Relaxed structures: I-42d ZnGeAs2(110) on R-3m NaInS2(10-14)

2 cells of ZnGeAs2(110) on 3 of NaInS2(10-14), with [1-10] along [20-2-1]; the film is strained by +2.3% and −1.2% in the plane and −0.6% along its normal. The learned potential PET-MAD placed the film on the substrate, for up to three pairs of terminations. DFT then relaxed up to 6 Å on each side of the interface, with the rest of the substrate held and the rest of the film rigid, and the same atoms of each slab alone.

The interface (48 As, 24 Ge, 21 In, 21 Na, 42 S and 24 Zn atoms), relaxed in r2SCAN+rVV10:
180
Lattice="0 7.9018 0 -11.4229 0 0 0 0 56" pbc="T T F"
S -9.515 6.941 7.223
S -5.707 6.941 7.223
S -1.899 6.941 7.223
Na -11.42 4.764 7.384
Na -7.612 4.764 7.384
Na -3.805 4.764 7.384
S -9.521 2.556 7.522
S -5.713 2.556 7.522
S -1.905 2.556 7.522
In -11.42 0.693 7.659
In -7.612 0.693 7.659
In -3.805 0.693 7.659
Na -9.519 6.601 10.132
Na -5.711 6.601 10.132
Na -1.904 6.601 10.132
S -7.615 0.837 10.194
S -3.807 0.837 10.194
S 0 0.837 10.194
In -9.519 2.686 10.172
In -5.711 2.686 10.172
In -1.904 2.686 10.172
S -7.615 4.488 10.263
S -3.808 4.488 10.263
S 0 4.488 10.263
S -9.519 2.686 12.831
S -5.711 2.686 12.831
S -1.904 2.686 12.831
Na -7.615 0.563 12.93
Na -3.808 0.563 12.93
Na 0 0.563 12.93
In -7.615 4.514 12.93
In -3.808 4.514 12.93
In 0 4.514 12.93
S -9.519 6.342 13.028
S -5.711 6.342 13.028
S -1.904 6.342 13.028
S -7.615 4.521 15.571
S -3.808 4.521 15.571
S 0 4.521 15.571
Na -9.519 2.398 15.669
Na -5.711 2.398 15.669
Na -1.904 2.398 15.669
In -9.519 6.348 15.669
In -5.711 6.348 15.669
In -1.904 6.348 15.669
S -7.615 0.275 15.768
S -3.808 0.275 15.768
S 0 0.275 15.768
S -9.519 6.355 18.311
S -5.711 6.355 18.311
S -1.904 6.355 18.311
In -7.615 0.281 18.409
In -3.808 0.281 18.409
In 0 0.281 18.409
Na -7.615 4.232 18.409
Na -3.808 4.232 18.409
Na 0 4.232 18.409
S -9.519 2.109 18.508
S -5.711 2.109 18.508
S -1.904 2.109 18.508
S -3.834 0.276 21.014
In -9.518 2.146 21.044
S -11.37 0.298 21.053
S -7.659 0.308 21.106
In -1.925 2.093 21.134
S -3.857 3.978 21.061
Na -1.91 6.073 21.112
In -5.714 2.115 21.198
Na -5.727 6.08 21.226
S -11.35 3.889 21.342
Na -9.522 6.034 21.326
S -7.688 3.897 21.533
In -3.707 4.01 23.587
S -1.969 2.126 23.673
S -5.609 2.176 23.777
S -1.954 5.807 23.808
Na -0.054 7.858 23.78
Na -7.677 7.891 23.921
In -0.147 4.029 24.007
Na -3.697 0.058 24.154
S -5.43 5.763 24.231
In -7.633 3.877 24.31
S -9.494 5.71 24.353
S -9.576 2.041 24.581
As -0.557 0.016 26.546
As -6.732 0.006 26.558
As -0.464 3.967 26.64
Ge -5.372 5.996 26.647
Zn -10.483 5.939 26.656
Ge -10.578 1.999 26.762
As -6.52 3.85 26.783
Zn -5.278 1.765 27.092
As -3.516 5.898 28.364
Zn -2.038 3.97 28.465
Ge -1.994 7.836 28.502
As -3.409 1.953 28.562
As -9.164 1.906 28.726
As -9.135 5.985 28.678
Zn -7.664 0.015 28.755
Ge -7.859 3.931 28.784
As -0.675 3.95 30.545
Zn -4.806 5.899 30.5
Zn -10.694 1.956 30.618
Ge -4.854 1.969 30.583
As -6.274 3.955 30.628
Ge -10.636 5.914 30.591
As -0.671 7.862 30.574
As -6.238 7.872 30.658
As -9.178 1.962 32.573
As -3.471 1.958 32.574
Zn -7.747 3.938 32.572
Ge -2.037 3.937 32.578
As -9.183 5.909 32.574
As -3.466 5.913 32.573
Ge -7.749 7.888 32.578
Zn -2.036 7.889 32.572
Ge -10.605 1.962 34.56
Zn -4.892 1.965 34.563
As -6.329 3.934 34.563
As -0.609 3.94 34.563
Zn -10.603 5.916 34.563
Ge -4.893 5.912 34.56
As -6.32 7.891 34.563
As -0.618 7.885 34.563
As -3.466 1.962 36.55
Zn -2.036 3.938 36.548
As -9.178 5.913 36.55
Zn -7.747 7.889 36.548
As -9.183 1.958 36.55
Ge -7.749 3.937 36.554
As -3.471 5.909 36.55
Ge -2.037 7.888 36.554
Zn -10.603 1.965 38.539
Ge -4.893 1.962 38.536
As -6.32 3.94 38.539
As -0.618 3.934 38.539
Ge -10.605 5.912 38.536
Zn -4.892 5.916 38.539
As -6.329 7.885 38.539
As -0.609 7.891 38.539
As -9.178 1.962 40.526
As -3.471 1.958 40.526
Zn -7.747 3.938 40.524
Ge -2.037 3.937 40.53
As -9.183 5.909 40.526
As -3.466 5.913 40.526
Ge -7.749 7.888 40.53
Zn -2.036 7.889 40.524
Ge -10.605 1.962 42.512
Zn -4.892 1.965 42.516
As -6.329 3.934 42.515
As -0.609 3.94 42.515
Zn -10.603 5.916 42.516
Ge -4.893 5.912 42.512
As -6.32 7.891 42.515
As -0.618 7.885 42.515
Ge -2.035 0 44.498
As -9.187 1.965 44.524
As -3.49 1.963 44.491
Zn -2.045 3.927 44.487
Ge -7.747 3.951 44.498
As -9.202 5.914 44.491
As -3.476 5.916 44.524
Zn -7.756 7.878 44.487
As -0.591 0.012 46.473
Ge -4.923 1.943 46.504
As -0.607 3.887 46.495
As -6.303 3.963 46.473
Ge -10.634 5.894 46.504
As -6.318 7.838 46.495
Zn -10.514 1.95 46.623
Zn -4.802 5.901 46.623
Ge -8.188 0.085 48.006
Zn -8.136 3.866 48.038
Ge -2.477 4.035 48.006
Zn -2.424 7.817 48.038
As -3.636 2.001 48.579
As -9.347 5.952 48.579
As -9.332 1.934 48.813
As -3.62 5.885 48.813

The strained slab of I-42d ZnGeAs2(110) alone (48 As, 24 Ge and 24 Zn atoms), relaxed in r2SCAN+rVV10:
96
Lattice="0 7.9018 0 -11.4229 0 0 0 0 35.84" pbc="T T F"
As -0.796 3.899 6.648
As -6.507 7.849 6.648
As -0.803 0.023 6.886
As -6.514 3.973 6.886
Zn -5.334 1.887 7.443
Zn -11.046 5.838 7.442
Ge -11.05 2.062 7.454
Ge -5.339 6.013 7.454
Zn -1.957 3.901 8.855
Zn -7.669 7.853 8.855
As -9.18 1.901 8.961
As -3.484 1.987 8.986
Ge -7.807 3.927 8.958
As -9.196 5.938 8.986
As -3.468 5.851 8.961
Ge -2.095 7.878 8.958
As -0.633 3.944 10.945
As -6.345 7.895 10.945
Zn -10.638 1.943 10.972
Ge -4.916 1.981 10.973
As -6.375 3.937 10.96
Ge -10.628 5.932 10.973
Zn -4.926 5.894 10.972
As -0.663 7.888 10.96
As -9.199 1.965 12.948
As -3.493 1.961 12.949
Zn -7.769 3.94 12.947
As -9.204 5.912 12.949
As -3.488 5.916 12.948
Zn -2.057 7.891 12.947
Ge -2.059 3.939 12.953
Ge -7.77 7.89 12.953
Ge -10.626 1.964 14.935
Zn -4.913 1.967 14.938
As -6.351 3.936 14.938
As -0.63 3.942 14.938
Zn -10.625 5.918 14.938
Ge -4.915 5.915 14.935
As -6.342 7.893 14.938
As -0.64 7.887 14.938
As -9.204 1.961 16.925
As -3.488 1.965 16.924
Ge -7.77 3.939 16.929
Zn -2.057 3.94 16.923
As -9.199 5.916 16.924
As -3.493 5.912 16.925
Zn -7.769 7.891 16.923
Ge -2.059 7.89 16.929
Zn -10.625 1.967 18.914
Ge -4.915 1.964 18.911
As -6.342 3.942 18.914
As -0.64 3.936 18.914
Ge -10.626 5.915 18.911
Zn -4.913 5.918 18.914
As -6.351 7.887 18.914
As -0.63 7.893 18.914
As -9.199 1.965 20.9
As -3.493 1.961 20.901
Zn -7.769 3.94 20.899
Ge -2.059 3.939 20.905
As -9.204 5.912 20.901
As -3.488 5.916 20.9
Ge -7.77 7.89 20.905
Zn -2.057 7.891 20.899
Ge -10.626 1.964 22.887
Zn -4.913 1.967 22.89
As -6.351 3.936 22.89
As -0.63 3.942 22.89
Zn -10.625 5.918 22.89
Ge -4.915 5.915 22.887
As -6.342 7.893 22.89
As -0.64 7.887 22.89
Ge -2.057 0.002 24.873
As -9.208 1.967 24.899
As -3.512 1.965 24.866
Zn -2.066 3.93 24.862
Ge -7.768 3.953 24.873
As -9.223 5.916 24.866
As -3.497 5.918 24.899
Zn -7.777 7.88 24.862
As -0.613 0.014 26.848
As -6.324 3.965 26.848
Ge -4.944 1.945 26.879
As -0.628 3.889 26.869
Ge -10.656 5.896 26.879
As -6.339 7.84 26.869
Zn -10.535 1.952 26.998
Zn -4.824 5.903 26.998
Ge -8.21 0.087 28.381
Zn -8.157 3.868 28.413
Ge -2.498 4.038 28.381
Zn -2.446 7.819 28.413
As -3.657 2.003 28.954
As -9.369 5.954 28.954
As -9.353 1.936 29.188
As -3.642 5.887 29.188
